Relaxed structures: amorphous SiO2/HfO2 with an oxide layer of 50% B and 50% Ho

Each slab has the added oxide between SiO2 below and HfO2 above. Learned potentials melted, quenched and relaxed it. DFT then relaxed only its middle, for up to 12 steps.

A slab (B4Hf24Ho4O108Si24), relaxed in r2SCAN:
164
Lattice="10.5 0 0 0 10.5 0 0 0 30" pbc="T T F"
O 4.485 0.013 5.317
O 4.401 7.62 5.38
O 4.502 2.638 5.863
Si 3.951 9.093 5.916
O 2.312 8.982 5.957
O 3.802 5.15 6.059
Si 5.057 1.201 6.314
O 6.688 1.162 6.479
O 2.048 3.235 6.691
Si 3.596 3.694 6.707
Si 4.222 6.594 6.66
O 0.42 6.954 7.094
Si 1.615 8.083 7.166
O 10.227 4.294 7.317
O 8.996 0.065 7.366
O 5.656 6.439 7.403
O 4.698 9.013 7.38
O 8.428 6.353 7.592
O 2.917 7.122 7.575
Si 7.608 0.792 7.795
O 4.47 0.941 7.831
Si 0.862 3.185 7.791
Si 9.959 5.845 7.833
O 0.477 1.61 7.974
O 0.916 9.347 7.967
Si 10.395 0.1 8.228
O 4.059 3.789 8.255
Si 6.963 6.134 8.295
Si 5.059 10.08 8.527
O 6.933 4.547 8.585
O 8.03 2.126 8.666
O 6.671 10.283 8.694
O 1.39 3.783 9.218
O 10.334 5.852 9.426
Si 7.545 3.399 9.51
O 6.94 6.889 9.72
O 9.96 0.093 9.78
O 4.359 9.554 9.841
Si 4.535 3.6 9.885
Si 0.079 4.4 10.119
O 9.004 3.814 10.169
O 6.112 3.116 10.267
O 4.217 5.077 10.528
O 3.824 2.333 10.722
Si 7.591 7.568 11.024
O 9.156 7.953 10.986
O 2.115 6.754 11.136
O 6.687 9.029 11.168
Si 5.045 9.125 11.242
Si 9.952 0.436 11.336
Si 3.594 6.27 11.504
O 0.046 1.91 11.645
O 4.523 7.646 11.593
O 0.518 4.448 11.681
O 0.51 9.828 11.995
O 8.597 0.251 12.133
Si 3.955 1.391 12.065
Ho 0.452 7.539 12.149
O 4.832 10.496 12.093
O 2.49 0.847 12.47
O 7.346 7.163 12.559
Si 0.141 3.17 12.666
O 3.606 5.602 12.984
Hf 7.872 9.187 13.101
Si 1.578 10.237 13.193
O 4.533 2.282 13.293
O 9.188 3.526 13.317
O 2.169 8.793 13.592
O 1.105 2.974 13.916
O 9.515 8.196 13.924
O 9.567 5.908 14.382
Si 3.983 5.611 14.539
O 7.052 10.04 14.534
O 0.882 0.22 14.573
B 8.941 7.136 14.605
Si 9.074 4.379 14.686
Si 4.126 2.501 14.832
O 5.448 6.164 14.835
O 3.891 4.079 15.119
O 7.582 4.176 15.257
O 2.801 6.519 15.284
O 2.899 1.619 15.402
O 7.859 7.313 15.406
Hf 0.873 1.98 15.711
Ho 2.441 9.253 15.81
O 5.298 1.904 15.884
O 9.939 3.656 15.904
O 4.595 9.246 16.181
Hf 6.644 5.814 16.381
B 2.044 6.431 16.429
O 9.586 1.218 16.536
Ho 6.941 9.286 16.475
Hf 8.008 2.533 16.812
O 1.453 7.581 16.883
B 4.514 1.686 17.007
O 1.915 5.266 17.146
O 9.033 5.702 17.311
O 4.775 6.02 17.346
O 1.388 0.223 17.394
O 6.665 4.029 17.508
O 8.97 9.033 17.549
O 7.207 0.908 17.616
O 3.941 2.74 17.649
O 1.24 2.841 17.593
B 4.44 9.555 17.563
O 4.087 0.546 17.678
O 6.9 7.203 17.931
Hf 0.067 4.559 18.019
O 3.396 8.748 18.208
Hf 9.949 0.11 18.279
Hf 3.821 4.663 18.276
O 5.65 9.445 18.303
O 8.917 3.124 18.558
Hf 8.821 7.268 18.583
Hf 2.421 1.516 18.733
Hf 1.802 7.849 19.129
O 0.181 6.525 19.183
Hf 7.13 4.129 19.41
Ho 5.091 7.39 19.46
Hf 6.573 0.273 19.632
O 2.925 5.965 19.557
O 0.359 9.194 19.552
O 5.361 4.907 19.651
O 6.24 2.332 19.829
O 8.556 0.175 19.851
O 0.63 1.369 19.913
O 0.658 4.147 19.926
O 3.341 3.2 20.022
O 8.306 5.625 19.955
O 3.193 0.658 20.38
O 6.228 8.974 20.534
O 8.69 7.999 20.598
O 2.792 8.199 20.824
Hf 10.233 2.804 21.142
Hf 2.374 4.643 21.163
Hf 4.941 2.743 21.439
Hf 9.74 6.334 21.446
O 5.567 6.682 21.53
Hf 9.648 9.724 21.475
O 5.83 0.73 21.628
O 1.285 6.101 21.773
Hf 2.189 1.01 22.008
O 9.379 4.434 22.054
Hf 7.051 8.053 22.09
O 9.337 1.266 22.151
O 1.437 2.938 22.18
O 6.859 3.141 22.346
O 4.071 4.562 22.282
O 0.903 10.065 22.312
O 10.317 7.976 22.56
Hf 1.908 8.133 22.563
O 7.993 9.732 22.707
O 3.905 1.752 22.832
O 8.115 6.475 22.796
Hf 4.945 10.317 23.245
Hf 7.627 1.39 23.266
Hf 4.712 6.275 23.305
O 3.025 9.866 23.264
O 5.51 8.345 23.416
Hf 7.751 4.517 23.481
O 2.958 7.006 23.808
O 6.097 5.276 24.279
O 6.185 0.698 24.436
O 8.349 2.862 24.385

A slab (B4Hf24Ho4O108Si24), relaxed in r2SCAN:
164
Lattice="10.5 0 0 0 10.5 0 0 0 29" pbc="T T F"
O 0.985 2.749 5.267
O 1.237 5.369 5.393
O 4.037 5.784 5.464
O 2.121 0.061 5.641
O 10.129 0.573 5.641
O 2.299 7.861 5.618
O 9.185 4.072 5.849
Si 2.515 6.272 5.941
O 8.583 8.67 5.946
Si 1.067 1.28 5.976
O 7.373 2.01 6.029
Si 0.334 4.105 5.964
O 6.572 4.59 5.952
O 6.233 7.219 6.012
Si 5.492 5.781 6.278
Si 7.741 3.559 6.48
Si 1.964 9.177 6.516
O 6.373 9.893 6.485
Si 7.108 8.425 6.645
Si 9.562 9.841 6.554
Si 7.122 0.737 7.044
O 0.416 9.106 7.066
O 1.441 1.63 7.545
O 8.574 0.166 7.571
O 0.587 4.054 7.564
O 2.531 6.176 7.559
O 5.068 5.57 7.839
O 2.905 9.26 7.842
O 7.752 3.458 8.136
O 3.155 3.699 8.109
O 7.347 8.009 8.204
O 6.284 1.317 8.3
Si 1.657 3.068 8.281
Si 3.575 5.255 8.393
O 9.624 7.293 9.278
Si 8.024 7.207 9.426
Si 2.702 9.09 9.437
O 7.491 5.677 9.539
Si 7.848 4.106 9.59
O 1.079 3.116 9.792
Si 6.142 1.662 9.895
O 3.644 5.636 9.943
O 1.567 8.014 9.856
B 0.206 4.196 9.998
O 0.774 5.43 10.009
O 2.382 0.073 10.059
O 9.361 3.951 10.142
O 4.156 8.678 10.1
O 6.729 3.151 10.326
Si 0.369 6.994 10.296
O 4.613 1.487 10.425
O 7.031 0.64 10.798
O 7.628 7.916 10.809
Si 3.33 0.791 11.169
Si 3.889 5.686 11.546
Si 4.291 8.598 11.736
O 10.451 7.06 11.837
O 2.529 1.947 11.957
O 5.352 5.27 12.007
O 9.146 1.632 12.084
O 3.542 7.205 12.114
Si 7.799 0.754 12.212
O 2.774 4.666 12.154
O 3.721 10.07 12.216
Si 7.352 8.367 12.298
O 5.752 8.541 12.439
O 0.424 3.622 12.452
Si 2.028 3.329 12.612
O 8.104 9.744 12.675
O 8.493 4.17 12.845
Si 9.525 2.915 13.007
O 6.883 1.515 13.344
Ho 9.785 5.889 13.45
O 7.861 7.288 13.445
Ho 6.406 4.428 13.61
O 2.231 3.236 14.224
O 4.635 3.266 14.277
O 9.712 2.525 14.533
B 6.518 1.618 14.664
B 3.411 3.611 14.763
O 5.427 6.064 14.9
O 0.629 5.665 15.067
O 5.539 0.934 15.282
O 7.999 5.31 15.345
Hf 7.036 7.143 15.33
O 6.973 2.77 15.365
O 3.312 7.993 15.747
O 9.141 9.929 15.656
O 2.009 0.511 15.852
Ho 10.324 1.193 16.049
O 3.473 4.186 16.018
O 6.025 8.667 16.14
Ho 4.19 9.877 16.214
Hf 3.905 6.292 16.259
Hf 5.122 2.784 16.479
Si 0.566 6.079 16.6
B 2.356 1.438 16.75
O 0.245 7.631 16.771
Hf 8.04 4.005 17.001
O 7.961 7.402 17.133
O 3.653 1.52 17.199
Hf 9.388 8.93 17.229
O 6.018 4.403 17.325
O 1.463 2.272 17.388
O 9.913 5.179 17.448
O 2.036 5.958 17.397
O 9.031 2.311 17.621
O 5.142 6.708 17.767
O 6.137 1.875 17.857
O 10.396 10.425 18.035
Hf 6.476 8.333 18.229
O 4.984 9.703 18.394
O 7.888 9.74 18.665
O 7.82 4.604 19.003
O 3.582 4.271 19.134
Hf 9.202 0.982 19.224
Hf 2.196 2.632 19.258
Hf 5.689 5.439 19.285
Hf 5.628 0.827 19.374
Hf 2.314 5.855 19.444
Hf 9.705 5.168 19.533
O 0.942 4.226 19.567
O 6.926 6.998 19.736
O 0.389 6.756 19.824
O 3.9 1.694 19.918
O 0.447 1.756 19.935
O 7.424 1.612 19.997
O 3.997 6.746 19.957
O 2.176 0.377 21.545
O 5.685 0.38 21.542
O 9.186 0.379 21.538
O 2.174 5.628 21.546
O 5.683 5.633 21.542
O 9.18 5.633 21.549
O 2.178 2.901 21.744
O 5.681 2.904 21.735
O 9.179 2.907 21.736
O 2.188 8.153 21.741
O 5.688 8.156 21.733
O 9.191 8.154 21.741
Hf 0.427 1.786 22.027
Hf 3.931 1.789 22.03
Hf 7.433 1.789 22.023
Hf 0.437 7.037 22.035
Hf 3.937 7.04 22.028
Hf 7.437 7.04 22.029
Hf 2.179 4.372 23.13
Hf 5.682 4.374 23.124
Hf 9.18 4.373 23.13
Hf 2.189 9.622 23.13
Hf 5.69 9.622 23.125
Hf 9.19 9.625 23.125
O 0.432 0.411 23.499
O 3.934 0.413 23.498
O 7.441 0.413 23.493
O 0.431 5.662 23.506
O 3.93 5.664 23.496
O 7.428 5.665 23.502
O 0.425 3.22 23.556
O 3.933 3.224 23.555
O 7.429 3.223 23.552
O 0.442 8.469 23.562
O 3.943 8.472 23.556
O 7.437 8.473 23.554

A slab (B4Hf24Ho4O108Si24), relaxed in r2SCAN:
164
Lattice="10.5 0 0 0 10.5 0 0 0 29" pbc="T T F"
O 5.09 1.649 5.325
O 2.459 2.173 5.34
O 3.092 10.142 5.307
O 7.808 2.2 5.59
O 2.63 7.328 5.614
Si 3.602 1.123 5.81
O 10.441 2.784 5.904
O 6.095 4.151 5.851
Si 6.279 2.517 6.041
O 2.141 4.635 5.998
O 9.418 0.23 6.068
O 0.182 6.115 6.06
Si 1.507 3.139 6.237
Si 3.26 8.761 6.157
Si 9.194 1.832 6.366
Si 1.749 6.162 6.39
O 4.846 8.746 6.381
O 8.343 5.433 6.497
O 9.32 8.074 6.624
Si 6.777 5.261 6.841
O 6.265 6.781 6.797
O 7.219 9.412 6.92
Si 9.443 6.507 6.996
Si 8.832 9.543 7.021
Si 6.088 8.315 7.287
O 3.617 1.126 7.441
O 6.202 2.205 7.64
O 2.619 8.9 7.635
O 1.699 2.822 7.832
O 8.988 1.961 7.991
O 1.749 6.509 7.998
O 6.53 4.688 8.341
Si 3.077 2.262 8.468
O 9.324 9.931 8.519
O 4.138 3.494 8.568
O 9.465 6.393 8.627
Si 5.746 3.326 8.718
Si 2.61 7.685 8.71
O 5.972 8.357 8.92
O 3.969 6.852 9.023
Si 9.115 0.917 9.23
O 2.927 1.368 9.811
Si 0.099 6.694 9.82
O 1.346 7.784 9.818
Si 4.794 7.962 9.878
O 3.619 9.12 9.866
O 10.47 1.284 10.063
O 6.179 2.921 10.228
O 7.912 1.054 10.304
O 0.603 5.208 10.259
Si 3.114 10.48 10.631
O 9.764 7.21 11.134
O 1.662 10.107 11.237
Si 7.185 2.165 11.306
B 1.317 4.69 11.264
O 2.679 4.732 11.252
O 5.214 7.642 11.345
Si 0.561 0.758 11.449
O 4.214 0.17 11.756
O 8.214 3.107 12.107
O 4.161 2.798 12.155
O 1.414 1.884 12.283
O 9.858 0.23 12.393
O 0.62 4.135 12.362
Si 3.779 4.305 12.374
O 5.091 5.28 12.425
O 6.28 1.431 12.483
Si 9.884 7.263 12.725
Si 4.673 1.37 12.755
Si 5.075 6.899 12.752
B 0.86 2.922 12.994
O 9.133 8.682 13.252
B 9.934 9.829 13.405
O 8.898 6.205 13.467
O 3.613 7.085 13.471
O 0.8 7.346 13.47
O 6.22 7.501 13.651
O 3.024 4.509 13.821
Ho 9.03 4.027 13.854
O 3.879 1.143 14.133
O 0.414 2.708 14.238
O 0.342 9.925 14.415
Si 3.212 5.94 14.558
Hf 7.819 7.679 14.767
Ho 1.957 0.957 14.995
O 7.463 3.402 15.366
Hf 0.974 8.071 15.397
O 7.923 9.482 15.54
O 4.432 5.831 15.618
O 2.039 6.341 15.573
O 7.248 6.06 15.789
O 2.482 9.49 15.852
O 9.68 7.534 15.998
O 9.478 4.35 16.228
Hf 5.862 4.567 16.217
O 4.581 3.062 16.439
B 8.282 3.817 16.412
O 2.038 1.12 17.39
Hf 8.344 9.675 17.438
O 7.538 4.101 17.597
Ho 3.205 6.171 17.616
Ho 8.69 6.281 17.564
O 1.64 7.858 17.574
O 7.11 7.927 17.578
O 7.24 0.772 17.682
O 10.094 0.083 17.815
O 2.327 4.171 17.773
Hf 2.982 9.58 17.821
Hf 3.515 2.486 17.969
O 5.262 5.354 18.088
O 4.375 0.466 18.337
O 4.273 8.089 18.384
O 9.395 8.216 18.71
O 10.293 5.796 18.925
O 10.231 2.736 19.032
Hf 0.679 1.045 19.086
Hf 6.16 0.966 19.237
Hf 6.102 7.767 19.187
O 5.002 2.792 19.271
Hf 0.967 4.235 19.262
Hf 6.445 4.197 19.347
Hf 0.633 7.653 19.298
O 1.84 9.608 19.569
O 2.196 6.097 19.735
O 7.269 6.093 19.722
O 6.949 9.544 19.715
O 2.227 2.479 19.753
O 7.431 2.516 19.841
O 0.888 0.812 21.385
O 6.137 0.807 21.397
O 0.883 4.307 21.385
O 6.133 4.302 21.399
O 0.885 7.809 21.387
O 6.134 7.798 21.398
O 3.417 0.806 21.581
O 8.665 0.805 21.59
O 3.413 4.311 21.583
O 8.66 4.302 21.598
O 3.414 7.809 21.583
O 8.663 7.804 21.593
Hf 2.299 2.558 21.864
Hf 7.548 2.552 21.885
Hf 2.298 6.059 21.866
Hf 7.548 6.053 21.885
Hf 2.3 9.559 21.867
Hf 7.551 9.554 21.881
Hf 4.883 0.805 22.977
Hf 10.14 0.805 22.976
Hf 4.881 4.306 22.979
Hf 10.14 4.303 22.977
Hf 4.882 7.805 22.979
Hf 10.138 7.805 22.977
O 0.935 2.558 23.342
O 0.934 6.056 23.343
O 0.934 9.56 23.341
O 6.178 9.555 23.348
O 3.736 2.557 23.393
O 6.178 2.552 23.357
O 8.993 2.552 23.41
O 3.736 6.059 23.398
O 6.179 6.05 23.358
O 8.994 6.056 23.407
O 3.735 9.557 23.401
O 8.992 9.556 23.407

A slab (B4Hf24Ho4O108Si24), relaxed in r2SCAN:
164
Lattice="10.5 0 0 0 10.5 0 0 0 29" pbc="T T F"
O 4.387 8.602 5.24
O 2.157 7.042 5.38
O 7.006 9.18 5.405
O 1.742 9.541 5.458
O 4.971 0.527 5.65
O 9.665 8.575 5.667
Si 2.89 8.423 5.815
Si 5.517 9.542 5.956
O 5.868 2.868 6.094
O 2.182 4.626 6.119
O 10.315 5.756 6.059
O 10.125 0.453 6.187
O 7.888 6.806 6.163
Si 8.16 8.385 6.238
O 8.047 4.34 6.264
Si 0.329 9.527 6.277
O 3.144 2.26 6.402
Si 1.388 6 6.357
Si 4.702 1.822 6.561
O 0.4 2.81 6.578
Si 8.85 5.644 6.728
Si 1.938 3.24 6.882
Si 7.188 3.207 6.986
O 8.286 2.009 7.141
Si 9.874 1.693 7.159
O 3.113 8.473 7.432
O 5.635 9.435 7.57
O 8.072 8.752 7.833
O 0.643 9.047 7.815
O 1.496 6.551 7.888
O 4.987 1.571 8.153
O 8.966 5.626 8.351
Si 1.843 8.073 8.356
O 1.97 3.516 8.467
O 6.578 3.609 8.456
O 10.328 1.296 8.644
Si 6.776 9.222 8.696
Si 5.427 2.698 9.249
O 7.124 0.102 9.38
O 4.312 3.805 9.525
Si 8.647 4.707 9.593
O 9.491 3.404 9.675
Si 2.833 3.167 9.809
O 6.321 8.129 9.804
O 3.031 1.588 9.863
O 1.895 8.336 9.909
Si 9.886 1.854 10.125
O 6.115 2.123 10.576
Si 7.057 0.815 10.835
O 8.1 5.385 10.866
O 8.608 1.324 10.977
O 5.118 6.085 11.089
Si 5.415 7.704 11.055
O 4.056 8.588 11.185
O 0.497 1.7 11.255
O 2.363 3.739 11.258
Si 2.459 8.154 11.429
Ho 2.419 0.734 11.643
O 2.211 6.666 11.888
O 6.587 10.381 11.991
O 1.863 9.291 12.373
Si 8.321 5.103 12.542
O 6.005 7.649 12.613
O 9.11 3.761 12.747
Si 5.57 6.008 12.704
Hf 2.606 5.012 12.796
O 4.114 1.236 12.952
O 6.774 5.018 13.036
O 8.882 6.527 13.02
Ho 10.099 1.951 13.395
O 4.327 5.57 13.583
Ho 5.417 9.942 13.731
O 1.759 1.144 13.839
O 1.259 5.015 14.109
Si 3.285 1.543 14.322
O 10.488 8.047 14.416
Si 9.199 7.155 14.505
O 9.7 0.268 14.64
O 3.353 8.452 14.767
O 3.288 3.078 14.884
Ho 1.393 9.454 14.935
O 7.888 8.126 14.985
O 6.688 0.457 15.083
O 5.586 8.191 15.21
O 0.026 2.926 15.255
O 3.972 0.537 15.376
O 9.286 5.877 15.474
B 6.776 7.723 15.748
B 4.235 7.999 15.664
Hf 0.506 5.046 15.936
Hf 8.418 10.275 16.072
B 3.218 3.277 16.302
Si 10.46 2.237 16.699
Hf 5.498 1.053 16.806
O 2.304 4.119 16.844
O 1.243 6.696 16.755
O 6.832 6.98 16.824
O 1.245 1.208 16.913
O 4.074 7.491 16.916
O 9.485 8.975 17.093
O 6.736 2.486 17.154
O 4.006 2.625 17.176
O 1.889 9.418 17.185
O 9.238 1.341 17.286
O 6.72 9.833 17.308
O 10.295 3.677 17.507
B 1.273 10.498 17.698
Hf 2.318 7.19 18.245
Hf 5.567 6.613 18.328
O 6.433 4.908 18.627
O 9.385 6.262 18.59
O 3.779 5.736 18.682
O 5.38 0.921 18.827
Hf 9.721 8.166 18.835
O 0.548 0.007 18.853
Hf 6.459 3.018 19.029
Hf 2.865 3.953 19.05
O 1.411 5.428 19.179
Hf 10.08 4.64 19.325
Hf 6.43 9.793 19.317
Hf 9.705 1.301 19.507
O 5.09 8.187 19.53
O 8.016 0.531 19.646
O 1.094 8.021 19.618
O 1.021 2.916 19.726
O 8.501 3.111 19.68
O 7.987 8.357 19.734
O 4.566 3.211 19.795
O 2.908 4.384 21.396
O 6.41 4.381 21.395
O 9.908 4.383 21.395
O 2.915 9.629 21.391
O 6.41 9.633 21.394
O 9.916 9.634 21.391
O 2.912 1.856 21.582
O 6.407 1.855 21.587
O 9.909 1.858 21.589
O 2.909 7.104 21.592
O 6.413 7.103 21.584
O 9.906 7.107 21.59
Hf 1.16 2.973 21.875
Hf 4.658 2.975 21.877
Hf 8.158 2.973 21.877
Hf 1.159 8.22 21.874
Hf 4.662 8.221 21.876
Hf 8.159 8.223 21.875
Hf 2.912 0.385 22.973
Hf 6.408 0.387 22.977
Hf 9.911 0.385 22.975
Hf 2.906 5.635 22.982
Hf 6.41 5.637 22.979
Hf 9.905 5.635 22.98
O 1.164 9.589 23.346
O 4.663 9.592 23.348
O 8.163 9.596 23.343
O 1.163 1.531 23.398
O 4.657 1.536 23.405
O 8.157 1.536 23.404
O 1.157 4.339 23.351
O 4.656 4.343 23.352
O 8.157 4.343 23.35
O 1.153 6.782 23.404
O 4.662 6.784 23.403
O 8.155 6.787 23.41

A slab (B4Hf24Ho4O108Si24), relaxed in r2SCAN:
164
Lattice="10.5 0 0 0 10.5 0 0 0 29" pbc="T T F"
O 1.002 2.716 5.309
O 2.278 7.878 5.33
O 2.104 0.169 5.371
O 9.487 4.816 5.426
O 1.642 5.239 5.437
O 3.65 2.209 5.574
O 10.461 9.365 5.633
Si 2.14 1.703 5.923
Si 0.465 4.179 5.851
Si 1.547 9.244 5.912
O 4.192 6.049 6.016
Si 2.596 6.413 6.035
O 9.032 7.354 6.017
O 7.857 9.764 5.979
O 6.905 5.936 6.074
O 5.622 3.816 6.173
O 6.033 1.217 6.346
Si 8.516 5.862 6.287
Si 9.152 8.893 6.445
Si 4.952 2.414 6.521
Si 5.515 5.344 6.689
Si 6.982 0.121 7.048
O 0.287 3.91 7.441
O 1.738 9.137 7.516
O 2.01 1.713 7.56
O 2.138 6.531 7.59
O 8.753 5.523 7.851
O 6.092 9.52 7.878
O 8.085 0.843 8.031
O 4.447 2.524 8.072
O 9.304 9.105 8.08
O 5.449 5.414 8.324
O 3.814 0.083 8.44
Si 2.284 7.912 8.413
Si 9.769 4.477 8.541
Si 3.244 1.565 8.602
O 3.886 8.082 8.661
Si 4.805 9.402 8.849
Si 9.047 10.414 9.002
O 9.18 3.239 9.335
O 0.039 5.48 9.537
O 10.347 0.59 9.647
O 6.652 3.461 9.682
Si 5.556 4.655 9.738
O 1.533 7.678 9.816
O 2.725 1.86 10.142
O 8.129 9.95 10.277
O 4.256 3.924 10.362
O 5.135 9.653 10.446
Si 8.051 3.309 10.475
Si 0.904 6.358 10.538
O 5.998 5.79 10.793
Si 3.746 2.674 11.214
O 2.001 5.323 11.16
O 8.141 1.921 11.265
O 8.236 4.612 11.414
Ho 0.51 1.222 11.499
Si 8.114 0.338 11.619
O 4.807 1.536 11.627
O 0.354 3.244 11.814
O 0.07 6.895 11.8
Si 5.206 10.453 11.862
Si 6.96 5.415 12.041
Si 1.533 4.221 12.27
O 2.825 3.187 12.445
O 6.755 10.486 12.423
O 9.368 0.172 12.627
O 7.246 6.801 12.79
O 6.266 4.334 13.023
O 4.329 9.824 13.05
Si 0.256 6.619 13.401
O 1.112 5.159 13.575
B 8.145 7.085 13.791
O 9.254 6.283 13.892
O 0.972 7.895 14.033
B 5.929 4.498 14.355
O 4.811 5.237 14.579
O 7.893 8.08 14.65
Si 4.423 10.133 14.702
Ho 8.076 10.396 14.766
O 3.514 0.939 14.933
O 5.966 10.162 15.15
O 1.024 2.868 15.274
O 6.692 3.94 15.309
B 4.212 6.146 15.388
O 2.855 6.221 15.409
O 3.628 8.944 15.537
O 8.631 1.677 15.781
Hf 1.633 4.635 15.909
Hf 1.455 8.096 15.994
O 0.343 6.321 16.11
O 4.918 7.042 16.14
O 0.951 10.123 16.093
Hf 2.047 1.453 16.212
O 3.249 3.486 16.489
Hf 7.639 2.986 16.736
Ho 7.017 8.011 16.701
B 4.133 8.2 16.734
O 8.521 9.559 16.744
O 2.894 7.941 17.471
O 6.245 1.841 17.639
O 5.146 8.774 17.605
O 5.641 4.622 17.843
O 3.25 1.27 17.937
O 0.703 1.494 17.859
Hf 4.495 2.967 17.941
O 1.262 4.764 17.885
O 0.311 8.298 17.887
Hf 10.048 10.315 17.852
O 8.47 4.172 18.143
Ho 9.915 6.073 18.062
O 7.812 6.687 18.168
O 8.646 0.824 18.895
Hf 6.868 5.086 19.256
Hf 1.734 8.269 19.44
Hf 6.909 1.2 19.542
Hf 1.889 1.509 19.497
O 3.36 3.321 19.523
Hf 4.742 8.36 19.538
Hf 2.16 4.937 19.657
O 3.176 6.766 19.714
O 3.206 9.571 19.699
O 0.656 10.162 19.795
O 0.579 6.487 19.945
O 6.139 3.087 19.951
O 5.809 6.636 20.016
O 5.891 10.046 19.979
O 0.871 3.153 20.074
O 7.14 1.347 21.639
O 7.143 4.854 21.641
O 7.141 8.346 21.645
O 1.893 1.351 21.651
O 1.896 4.849 21.657
O 1.893 8.344 21.65
O 4.613 1.34 21.839
O 9.869 1.35 21.84
O 4.619 4.843 21.848
O 9.87 4.846 21.845
O 4.617 8.34 21.845
O 9.868 8.348 21.839
Hf 0.487 3.098 22.139
Hf 5.73 3.091 22.122
Hf 0.487 6.597 22.136
Hf 5.736 6.593 22.133
Hf 0.484 10.097 22.13
Hf 5.731 10.092 22.128
Hf 3.149 1.339 23.235
Hf 8.396 1.346 23.224
Hf 3.152 4.84 23.241
Hf 8.397 4.846 23.227
Hf 3.149 8.338 23.236
Hf 8.399 8.347 23.227
O 1.857 3.091 23.614
O 7.105 3.099 23.59
O 1.857 6.598 23.613
O 7.106 6.598 23.606
O 1.857 10.096 23.602
O 7.105 10.102 23.597
O 4.301 3.086 23.658
O 9.545 3.095 23.66
O 4.301 6.588 23.663
O 9.546 6.598 23.654
O 4.3 10.089 23.661
O 9.546 10.097 23.653

A slab (B4Hf24Ho4O108Si24), relaxed in r2SCAN:
164
Lattice="10.5 0 0 0 10.5 0 0 0 29" pbc="T T F"
O 3.56 4.599 5.193
O 1.228 3.155 5.396
O 6.222 5.467 5.447
O 5.62 2.829 5.519
O 1.014 5.761 5.545
O 0.452 0.403 5.79
Si 5.069 4.354 5.839
Si 2.032 4.522 5.844
O 6.392 0.08 5.904
O 8.871 6.285 5.86
O 6.923 8.059 5.968
O 0.21 8.219 6.05
Si 7.275 6.494 6.202
Si 10.4 6.647 6.347
Si 0.953 1.858 6.356
Si 6.131 1.59 6.471
Si 10.399 9.663 6.723
Si 7.186 9.444 6.783
O 8.786 9.761 6.893
O 2.431 1.623 6.966
O 7.603 1.926 7.03
O 10.278 2.245 7.411
O 4.848 4.446 7.446
O 2.263 4.556 7.456
O 5.017 1.381 7.624
O 8.531 4.134 7.786
O 7.056 6.276 7.793
Si 8.781 2.547 7.918
O 0.083 6.417 7.957
Si 3.51 1.493 8.158
O 0.661 9.747 8.168
O 6.623 9.384 8.318
Si 3.548 4.322 8.415
Si 7.683 5.137 8.724
O 3.064 0.186 8.967
O 3.448 2.837 9.063
Si 1.51 10.382 9.343
O 8.588 2.158 9.435
Si 10.242 6.38 9.55
O 8.857 5.599 9.74
O 0.805 1.269 9.75
O 6.614 4.577 9.805
O 3.271 5.12 9.802
Si 7.213 9.742 9.81
O 8.841 9.927 10.186
O 9.928 7.758 10.29
O 0.937 5.813 10.439
O 6.811 0.643 10.553
O 7.153 8.316 10.623
O 1.595 9.39 10.609
Si 8.089 1.697 10.894
Si 2.076 4.798 10.908
O 1.248 3.409 11.099
Si 8.752 8.495 11.082
Si 0.636 1.925 11.22
Si 6.717 4.362 11.437
O 9.573 1.722 11.693
O 7.273 2.851 11.68
O 5.173 4.472 11.927
Si 1.906 9.965 12.071
O 1.661 1.054 12.163
O 2.708 5.099 12.376
O 7.599 5.271 12.427
O 4.441 7.024 12.528
O 3.407 9.546 12.516
O 8.803 8.406 12.668
Si 4.241 5.427 12.812
O 0.841 9.288 13.1
Si 3.958 8.289 13.385
O 7.734 0.523 13.818
Ho 8.328 4.553 14.271
O 2.641 7.847 14.32
O 5.191 8.823 14.297
O 4.581 5.185 14.387
O 1 2.653 14.467
Si 1.329 8.794 14.54
Ho 8.462 9.208 14.537
B 8.219 1.382 14.712
O 7.931 2.647 14.992
O 10.362 4.761 15.084
B 0.869 3.784 15.155
O 0.016 8.338 15.432
O 1.78 10.026 15.505
O 9.237 0.712 15.57
Ho 2.447 1.82 15.883
O 7.178 5.404 15.977
O 4.586 2.917 16.131
O 1.76 3.966 16.243
Hf 5.196 5.29 16.231
Hf 5.117 8.926 16.251
O 4.414 7.115 16.484
O 7.085 9.423 16.517
O 3.956 0.005 16.579
B 9.714 1.137 16.793
O 0.512 1.006 17.123
B 5.473 2.643 17.083
Ho 0.461 5.467 17.164
Hf 0.825 9.363 17.221
O 1.429 7.419 17.537
O 6.069 3.769 17.681
O 8.776 1.461 17.777
O 5.748 1.493 17.88
O 9.123 6.663 17.931
O 2.779 1.993 18.14
O 9.547 4.068 18.179
Hf 7.727 5.229 18.21
O 6.039 6.321 18.174
O 9.555 9.413 18.224
Hf 7.424 10.417 18.282
O 5.311 9.315 18.52
Hf 3.749 0.251 18.554
O 2.256 9.4 18.799
O 1.908 5.128 18.922
Hf 2.246 7.192 19.349
Hf 9.209 2.625 19.52
Hf 9.213 7.856 19.538
Hf 2.367 3.288 19.607
Hf 5.902 7.665 19.599
Hf 5.811 2.81 19.685
O 7.522 9.042 19.69
O 7.549 3.906 19.786
O 4.217 3.901 19.865
O 7.551 1.32 20
O 0.588 2.135 20.02
O 7.674 6.564 20.083
O 4.094 6.921 20.081
O 0.467 6.999 20.148
O 4.354 1.255 20.164
O 2.344 2.678 21.748
O 5.847 2.681 21.745
O 9.338 2.684 21.749
O 2.36 7.927 21.741
O 5.854 7.93 21.741
O 9.346 7.932 21.747
O 2.349 0.152 21.937
O 5.853 0.155 21.936
O 9.351 0.154 21.939
O 2.353 5.4 21.94
O 5.853 5.402 21.943
O 9.352 5.406 21.951
Hf 0.6 1.268 22.23
Hf 4.101 1.269 22.225
Hf 7.601 1.273 22.228
Hf 0.605 6.515 22.23
Hf 4.104 6.518 22.227
Hf 7.601 6.521 22.233
Hf 2.35 3.932 23.333
Hf 5.849 3.932 23.333
Hf 9.348 3.933 23.337
Hf 2.355 9.18 23.326
Hf 5.854 9.183 23.325
Hf 9.352 9.184 23.331
O 0.594 2.636 23.703
O 4.099 2.638 23.7
O 7.594 2.64 23.706
O 0.61 7.886 23.697
O 4.108 7.889 23.698
O 7.598 7.891 23.705
O 0.604 5.078 23.763
O 4.098 5.081 23.758
O 7.599 5.083 23.762
O 0.602 10.327 23.756
O 4.102 10.331 23.75
O 7.604 10.334 23.753
